Relaxed surfaces of Ho4CSe3 (Cmmm)

Miller indices refer to the conventional cell with roughly a = 8.1 Å, b = 11.2 Å, c = 3.9 Å. A slab's termination, or an adsorbate's site, needn't be the most stable one. Unless it was free, the lattice is the bulk crystal's, which may come from another functional.

A (010) slab (3 C, 12 Ho and 9 Se atoms), relaxed in r2SCAN with the first 8 atoms held:
24
Lattice="3.8653 0 0 0 8.001 0 0 0 29.6149" pbc="T T F"
Ho 1.933 4 13.257
Se 0 2 13.564
Se 0 6.001 13.564
Ho 1.933 0 13.871
C 1.933 0 16.358
Ho 0 1.683 16.358
Se 1.933 4 16.358
Ho 0 6.318 16.358
Se 0 1.995 7.786
Se 0 6.006 7.786
Ho 1.933 0 8.218
Ho 1.933 4 8.41
Ho 0 2.354 10.738
Ho 0 5.647 10.738
C 1.933 4 10.809
Se 1.933 0 10.896
Ho 1.933 0 18.847
Se 0 1.985 19.164
Se 0 6.016 19.164
Ho 1.933 4 19.337
C 1.933 4 21.726
Ho 0 2.334 21.89
Ho 0 5.667 21.89
Se 1.933 0 22.067

A (201) slab (4 C, 16 Ho and 12 Se atoms), relaxed in r2SCAN:
32
Lattice="7.8843 0 0 -0.0347 7.8842 0 0 0 24.1205" pbc="T T F"
Se 4.879 0.96 7.618
Se 0.939 4.884 7.618
Se 0.947 0.951 7.815
Ho 6.597 3.165 7.998
Ho 3.136 6.611 7.998
C 4.957 4.979 8.145
Ho 6.652 6.681 8.052
Ho 3.018 3.031 8.293
Ho 4.738 4.759 10.525
Ho 4.738 1.23 10.635
Ho 1.209 4.743 10.635
C 2.943 2.956 10.684
Se 6.925 2.982 10.694
Se 2.951 6.938 10.694
Se 6.902 6.933 10.729
Ho 1.197 1.202 10.868
Ho 2.863 2.875 13.252
C 1.116 1.121 13.437
Se 5.019 1.096 13.426
Se 1.074 5.024 13.426
Se 5.007 5.029 13.392
Ho 7.206 2.848 13.486
Ho 2.816 7.218 13.486
Ho 7.171 7.203 13.596
Ho 1.042 1.047 15.828
C 6.952 6.983 15.976
Ho 5.347 0.913 16.122
Ho 5.258 5.281 16.069
Ho 0.889 5.351 16.122
Se 3.113 3.127 16.306
Se 7.065 3.117 16.503
Se 3.086 7.078 16.503
